Relaxed surfaces of SnCuNi4S2Cs (P4/mmm)

Miller indices refer to the conventional cell with roughly a = 3.8 Å, c = 10.3 Å. A slab's termination, or an adsorbate's site, needn't be the most stable one. Unless it was free, the lattice is the bulk crystal's, which may come from another functional.

A (001) slab (4 Cs, 4 Cu, 16 Ni, 8 S and 4 Sn atoms), relaxed in r2SCAN+rVV10:
36
Lattice="5.422 0 0 0 5.422 0 0 0 36.7539" pbc="T T F"
Cs 0 0 8.424
S 2.711 0 10.4
S 0 2.711 10.4
Ni 1.36 1.36 11.522
Ni 4.062 1.36 11.522
Ni 1.36 4.062 11.522
Ni 4.062 4.062 11.522
Sn 0 0 13.269
Cu 2.711 0 13.274
Cu 0 2.711 13.274
Sn 2.711 2.711 13.283
Ni 1.353 1.353 15.029
Ni 4.069 1.353 15.029
Ni 1.353 4.069 15.029
Ni 4.069 4.069 15.029
S 2.711 0 16.145
S 0 2.711 16.145
Cs 0 0 18.379
Cs 2.711 2.711 18.375
S 2.711 0 20.609
S 0 2.711 20.609
Ni 1.358 1.358 21.725
Ni 4.064 1.358 21.725
Ni 1.358 4.064 21.725
Ni 4.064 4.064 21.725
Sn 0 0 23.471
Cu 2.711 0 23.48
Cu 0 2.711 23.48
Sn 2.711 2.711 23.485
Ni 1.351 1.351 25.232
Ni 4.071 1.351 25.232
Ni 1.351 4.071 25.232
Ni 4.071 4.071 25.232
S 2.711 0 26.354
S 0 2.711 26.354
Cs 2.711 2.711 28.33

A (112) slab (5 Cs, 5 Cu, 20 Ni, 10 S and 5 Sn atoms), relaxed in r2SCAN+rVV10:
45
Lattice="5.422 0 0 0 11.54 0 0 0 28.0465" pbc="T T F"
S 0 0.886 8.051
Cs 2.711 3.199 8.499
Sn 0 8.87 9.122
Ni 1.241 11.095 9.168
Ni 4.181 11.095 9.168
Cu 2.711 8.94 9.334
Ni 1.345 6.852 9.773
Ni 4.077 6.852 9.773
S 0 5.195 10.177
S 2.711 11.387 10.672
Ni 1.279 9.873 11.371
Ni 4.143 9.873 11.371
Cs 0 1.998 11.484
Cu 0 7.731 11.738
Sn 2.711 7.725 11.698
Ni 1.346 5.498 11.967
Ni 4.076 5.498 11.967
S 2.711 3.864 12.569
S 0 10.252 13.128
Ni 1.384 8.636 13.739
Ni 4.038 8.636 13.739
Cs 2.711 0.675 14.023
Sn 0 6.445 14.023
Cu 2.711 6.445 14.023
Ni 1.384 4.254 14.308
Ni 4.038 4.254 14.308
S 0 2.638 14.918
S 2.711 9.026 15.478
Ni 1.346 7.392 16.079
Ni 4.076 7.392 16.079
Cu 0 5.159 16.309
Sn 2.711 5.165 16.349
Cs 0 10.892 16.563
Ni 1.279 3.017 16.675
Ni 4.143 3.017 16.675
S 2.711 1.503 17.375
S 0 7.695 17.87
Ni 1.345 6.038 18.273
Ni 4.077 6.038 18.273
Cu 2.711 3.95 18.712
Ni 1.241 1.795 18.878
Ni 4.181 1.795 18.878
Sn 0 4.02 18.925
Cs 2.711 9.691 19.548
S 0 0.464 19.995

A (201) slab (12 Cs, 12 Cu, 48 Ni, 24 S and 12 Sn atoms), relaxed in r2SCAN+rVV10 with the first 38 atoms held:
108
Lattice="7.6679 0 0 0 20.7315 0 0 0 27.6835" pbc="T T F"
Cs 0 4.297 11.958
Cs 3.834 4.297 11.958
S 1.917 16.852 12.37
S 5.751 16.852 12.37
Ni 1.917 7.582 12.576
Ni 5.751 7.582 12.576
Ni 0 17.948 12.576
Ni 3.834 17.948 12.576
Sn 0 9.302 12.9
Sn 3.834 9.302 12.9
Cu 1.917 19.668 12.9
Cu 5.751 19.668 12.9
Ni 0 0.657 13.223
Ni 3.834 0.657 13.223
Ni 1.917 11.022 13.223
Ni 5.751 11.022 13.223
S 1.917 1.752 13.43
S 5.751 1.752 13.43
Cs 0 14.308 13.842
Cs 3.834 14.308 13.842
S 1.917 6.132 14.254
S 5.751 6.132 14.254
Ni 0 7.227 14.46
Ni 3.834 7.227 14.46
Ni 1.917 17.593 14.46
Ni 5.751 17.593 14.46
Cu 1.917 8.948 14.784
Cu 5.751 8.948 14.784
Sn 0 19.313 14.784
Sn 3.834 19.313 14.784
Ni 1.917 0.302 15.107
Ni 5.751 0.302 15.107
Ni 0 10.668 15.107
Ni 3.834 10.668 15.107
S 1.917 11.763 15.314
S 5.751 11.763 15.314
Cs 0 3.588 15.726
Cs 3.834 3.588 15.726
Cs 0 4.906 8.064
S 1.917 18.072 8.431
S 5.751 18.072 8.431
Sn 0 10.08 8.875
Sn 3.834 10.085 8.89
Ni 0 18.728 8.994
Ni 3.834 18.727 8.995
Ni 1.917 8.582 9.113
Ni 5.751 8.582 9.113
Cu 1.918 20.412 9.145
Cu 5.75 20.412 9.145
S 1.914 2.141 9.348
S 5.754 2.141 9.348
Ni 0 1.303 9.644
Ni 3.834 1.314 9.648
Ni 1.913 11.387 9.647
Ni 5.755 11.387 9.647
Cs 0 15.179 9.792
Cs 3.834 15.178 9.792
S 1.917 6.868 10.423
S 5.751 6.868 10.423
Ni 0 7.961 10.63
Ni 3.834 7.963 10.635
Ni 1.919 18.283 10.695
Ni 5.749 18.283 10.695
Sn 0 20.021 11.085
Sn 3.834 20.026 11.084
Cu 1.916 9.631 11.209
Cu 5.751 9.631 11.209
Ni 0 11.397 11.296
Ni 3.834 11.4 11.294
Ni 1.915 1.053 11.355
Ni 5.753 1.053 11.355
S 1.917 12.508 11.482
S 5.751 12.508 11.482
S 1.917 16.108 16.202
S 5.751 16.108 16.202
Ni 1.919 6.832 16.329
Ni 5.749 6.832 16.329
Ni 0 17.216 16.39
Ni 3.834 17.219 16.387
Cu 1.918 18.985 16.475
Cu 5.75 18.985 16.475
Sn 0 8.59 16.6
Sn 3.834 8.595 16.598
Ni 1.915 10.333 16.989
Ni 5.753 10.333 16.989
Ni 0 20.652 17.048
Ni 3.834 20.655 17.054
S 1.917 1.016 17.26
S 5.751 1.016 17.26
Cs 0 13.437 17.892
Cs 3.834 13.437 17.892
Ni 0 6.57 18.035
Ni 3.834 6.581 18.04
Ni 1.921 17.228 18.037
Ni 5.747 17.228 18.037
S 1.92 5.743 18.335
S 5.748 5.743 18.335
Cu 1.916 8.204 18.538
Cu 5.752 8.204 18.538
Ni 1.917 20.034 18.57
Ni 5.751 20.034 18.57
Ni 0 9.889 18.688
Ni 3.834 9.888 18.689
Sn 0 18.531 18.794
Sn 3.834 18.536 18.809
S 1.917 10.544 19.253
S 5.751 10.544 19.253
Cs 3.834 2.978 19.62

A (102) slab (8 Cs, 8 Cu, 32 Ni, 16 S and 8 Sn atoms), relaxed in r2SCAN+rVV10:
72
Lattice="7.6679 0 0 0 12.7503 0 0 0 28.6327" pbc="T T F"
Cu 1.917 11.648 8.536
Ni 1.917 9.111 8.989
Ni 5.751 8.885 9.056
S 1.917 1.059 9.191
Cs 0.013 4.079 9.51
Cs 3.821 4.079 9.51
S 5.751 6.845 9.54
S 1.917 7.021 9.498
Sn 3.942 10.451 9.567
Sn 7.56 10.451 9.567
Ni 0.059 0.216 9.838
Ni 3.775 0.216 9.838
S 5.751 1.071 9.894
Ni 0.005 7.837 10.242
Ni 3.829 7.837 10.242
Ni 1.917 11.797 10.929
Ni 5.751 11.826 10.879
Cu 1.917 9.33 11.383
Cu 5.751 9.339 11.418
Ni 1.917 6.784 11.714
Ni 5.751 6.794 11.743
Ni 0.011 10.801 12.238
Ni 3.823 10.801 12.238
S 1.917 4.694 12.472
S 5.751 4.7 12.51
Cs 0.006 1.797 12.778
Cs 3.828 1.797 12.778
Sn 0.006 8.203 12.845
Sn 3.828 8.203 12.845
S 5.751 11.506 13.05
S 1.917 11.571 13.073
Ni 0.006 5.624 13.15
Ni 3.828 5.624 13.15
Ni 1.917 9.555 13.947
Ni 5.751 9.523 13.979
Cu 1.917 6.993 14.314
Cu 5.751 6.979 14.319
Ni 1.917 4.449 14.654
Ni 5.751 4.417 14.686
Ni 3.84 8.348 15.482
Ni 7.662 8.348 15.482
S 5.751 2.401 15.56
S 1.917 2.466 15.582
Sn 3.84 5.769 15.788
Sn 7.662 5.769 15.788
Cs 3.84 12.175 15.855
Cs 7.662 12.175 15.855
S 1.917 9.272 16.122
S 5.751 9.278 16.161
Ni 3.845 3.171 16.395
Ni 7.657 3.171 16.395
Ni 1.917 7.178 16.89
Ni 5.751 7.188 16.919
Cu 1.917 4.633 17.215
Cu 5.751 4.642 17.249
Ni 5.751 2.176 17.704
Ni 1.917 2.146 17.754
Ni 3.839 6.135 18.391
Ni 7.663 6.135 18.391
S 1.917 0.151 18.739
Ni 3.893 1.006 18.795
Ni 7.609 1.006 18.795
Sn 0.108 3.521 19.065
Sn 3.726 3.521 19.065
S 5.751 6.951 19.135
S 1.917 7.127 19.092
Cs 3.846 9.893 19.123
Cs 7.655 9.893 19.123
S 5.751 0.163 19.442
Ni 5.751 4.861 19.643
Ni 1.917 5.087 19.576
Cu 5.751 2.324 20.096

A (113) slab (10 Cs, 10 Cu, 40 Ni, 20 S and 10 Sn atoms), relaxed in r2SCAN+rVV10:
90
Lattice="10.8441 0 0 2.711 13.0354 0 0 0 26.9731" pbc="T T F"
Cs 10.845 4.592 7.802
S 5.414 0.174 8.715
S 10.852 0.288 8.79
Sn 2.717 9.599 9.159
Sn 8.125 9.572 9.165
Ni 4.063 7.493 9.421
Ni 6.773 7.481 9.422
Ni 9.471 7.487 9.419
Ni 12.223 7.498 9.418
Cu 5.418 9.62 9.394
Cu 10.847 9.616 9.382
S 2.724 5.792 9.499
S 8.119 5.783 9.505
Ni 6.88 11.732 9.622
Ni 9.358 11.729 9.633
Ni 3.963 11.771 9.613
Ni 12.332 11.769 9.625
Cs 2.835 2.261 9.844
Cs 8.008 2.25 9.844
S 10.846 11.757 11.145
S 5.42 11.746 11.163
Ni 1.37 5.726 11.292
Ni 4.067 5.729 11.298
Ni 6.773 5.728 11.299
Ni 9.479 5.724 11.292
S 10.847 3.994 11.509
Cu 2.715 7.976 11.512
Sn 5.421 7.989 11.484
Cu 8.129 7.971 11.513
Sn 10.845 7.971 11.464
S 5.419 4.005 11.562
Ni 9.414 10.138 11.579
Ni 12.277 10.143 11.565
Ni 3.97 10.156 11.572
Ni 6.87 10.151 11.586
Cs 10.851 0.643 12.342
Cs 5.415 0.614 12.372
Ni 1.329 4.053 13.306
Ni 4.09 4.058 13.33
Ni 6.752 4.059 13.329
Ni 9.517 4.054 13.306
S 2.707 10.188 13.387
S 8.137 10.189 13.399
Sn 2.711 6.269 13.487
Cu 5.421 6.275 13.495
Sn 8.133 6.269 13.487
Cu 10.845 6.264 13.478
S 2.715 2.351 13.587
S 8.129 2.35 13.574
Ni 9.514 8.48 13.644
Ni 12.176 8.481 13.643
Ni 4.093 8.486 13.667
Ni 6.749 8.485 13.667
Cs 5.415 11.896 14.631
Cs 10.851 11.925 14.601
Ni 1.452 2.383 15.401
Ni 3.989 2.396 15.408
Ni 6.852 2.401 15.394
Ni 9.396 2.388 15.387
S 10.847 8.534 15.411
Cu 2.707 4.563 15.461
Sn 5.421 4.568 15.509
Cu 8.138 4.568 15.46
Sn 10.846 4.55 15.489
S 5.419 8.545 15.464
Ni 4.053 6.813 15.681
Ni 6.788 6.815 15.681
Ni 9.493 6.811 15.674
Ni 12.199 6.81 15.675
S 5.421 0.782 15.828
S 10.846 0.793 15.81
Cs 2.587 10.278 17.129
Cs 8.258 10.289 17.129
Ni 3.934 0.77 17.348
Ni 6.908 0.81 17.34
Ni 1.459 0.768 17.36
Ni 9.386 0.807 17.351
S 2.698 6.747 17.474
S 8.147 6.756 17.468
Cu 5.42 2.923 17.591
Cu 10.848 2.919 17.579
Ni 1.359 5.046 17.552
Ni 4.043 5.041 17.555
Ni 6.795 5.052 17.554
Ni 9.493 5.058 17.551
Sn 2.705 2.94 17.814
Sn 8.141 2.967 17.808
S 5.414 12.251 18.183
S 10.852 12.365 18.258
Cs 5.422 7.947 19.171

A (101) slab (3 Cs, 3 Cu, 12 Ni, 6 S and 3 Sn atoms), relaxed in r2SCAN+rVV10 with the first 11 atoms held:
27
Lattice="3.834 0 0 0 10.8845 0 0 0 26.9764" pbc="T T F"
S 1.917 0.656 11.61
Ni 1.917 6.545 11.778
Sn 0 8.184 12.395
Ni 1.917 9.822 13.011
S 1.917 4.827 13.18
Ni 0 5.87 13.572
Cs 0 2.066 14.189
Cu 1.917 7.508 14.189
Ni 0 9.147 14.805
S 1.917 10.19 15.198
Ni 1.917 5.195 15.366
Ni 1.917 8.193 8.523
Sn 0 9.709 8.571
S 1.917 6.288 9.539
Ni 1.917 10.83 9.581
Ni 0 7.309 9.917
Cs 0 3.505 10.388
Cu 1.917 8.805 10.786
Ni 0 10.515 11.19
Sn 0 6.841 15.928
Ni 1.917 8.491 16.601
Ni 0 4.581 16.988
S 1.917 3.662 17.093
Cu 1.917 6.131 17.754
Cs 0 0.542 17.963
Ni 0 7.778 18.203
S 1.917 8.331 18.87

A (101) slab (6 Cs, 6 Cu, 24 Ni, 12 S and 6 Sn atoms), relaxed in r2SCAN+rVV10:
54
Lattice="7.6679 0 0 0 10.8845 0 0 0 27.1447" pbc="T T F"
Cs 7.624 4.681 8.018
S 1.918 1.67 8.506
Cu 1.918 10.312 8.467
S 5.775 1.876 9.207
Ni 3.792 1.068 9.341
Ni 0.076 1.064 9.4
Ni 1.92 8.027 9.618
Ni 5.743 7.825 9.747
Sn 3.945 9.476 9.801
Sn 7.554 9.463 9.78
S 1.909 6.139 10.649
Ni 1.944 0.243 10.734
Ni 5.751 0.249 10.705
S 5.756 5.989 10.757
Ni 0.004 7.168 11.139
Ni 3.822 7.156 11.146
Cs 3.788 3.438 11.627
Cs 0.005 3.387 11.84
Cu 1.918 8.898 11.866
Cu 5.753 8.905 11.903
Ni 0.014 10.539 12.273
Ni 3.835 10.523 12.309
Ni 1.897 6.545 12.829
S 1.919 0.626 12.852
S 5.76 0.58 12.87
Ni 5.759 6.546 12.881
Sn 3.832 8.169 13.571
Sn 7.666 8.198 13.573
S 1.926 4.903 14.275
S 5.752 4.857 14.293
Ni 1.925 9.821 14.263
Ni 5.731 9.822 14.315
Ni 0.001 5.844 14.836
Ni 3.848 5.828 14.872
Cu 1.919 7.462 15.242
Cs 3.839 2.096 15.305
Cu 5.752 7.47 15.278
Cs 7.622 2.044 15.517
Ni 3.838 9.199 16.006
Ni 7.656 9.211 15.999
Ni 1.917 5.234 16.44
Ni 5.778 5.239 16.411
S 1.922 10.379 16.388
S 5.743 10.229 16.496
Sn 0.111 6.891 17.344
Sn 3.72 6.904 17.365
Ni 1.909 8.542 17.398
Ni 5.754 8.34 17.526
Ni 3.91 4.419 17.745
Ni 7.626 4.414 17.804
S 1.941 3.607 17.937
S 5.752 3.813 18.639
Cu 5.752 6.055 18.677
Cs 3.79 0.801 19.127

A (113) slab (5 Cs, 5 Cu, 20 Ni, 10 S and 5 Sn atoms), relaxed in r2SCAN+rVV10 with the first 17 atoms held:
45
Lattice="5.422 0 0 2.711 13.0354 0 0 0 26.2448" pbc="T T F"
Cs 5.422 0.598 11.699
S 2.711 10.2 12.427
Ni 1.356 4.056 12.725
Ni 4.067 4.056 12.725
Sn 2.711 6.269 12.758
Cu 5.422 6.269 12.758
Ni 4.067 8.483 12.791
Ni 6.778 8.483 12.791
S 2.711 2.339 13.089
Cs 5.422 11.941 13.818
S 5.422 8.509 14.546
Ni 1.356 2.364 14.844
Ni 4.067 2.364 14.844
Cu 2.711 4.578 14.877
Sn 5.422 4.578 14.877
Ni 4.067 6.792 14.91
Ni 6.778 6.792 14.91
S 5.422 0.179 7.957
Sn 2.711 9.501 8.304
Cu 5.422 9.533 8.544
Ni 4.052 7.397 8.623
Ni 6.792 7.397 8.623
Cs 2.711 2.282 8.755
S 2.711 5.714 8.807
Ni 3.952 11.695 8.778
Ni 6.892 11.695 8.778
S 5.422 11.722 10.306
Ni 1.362 5.646 10.589
Ni 4.06 5.646 10.589
Cu 2.711 7.903 10.69
Sn 5.422 7.889 10.66
Ni 4.008 10.08 10.677
Ni 6.836 10.08 10.677
S 5.422 3.944 10.954
S 5.422 0.691 15.203
Cs 2.711 10.303 16.037
Ni 1.466 0.723 16.744
Ni 3.956 0.723 16.744
S 2.711 6.771 16.736
Ni 1.365 5.059 16.929
Ni 4.058 5.059 16.929
Cu 5.422 2.929 17.011
Sn 2.711 2.925 17.193
S 5.422 12.134 17.441
Cs 5.422 8.229 18.214
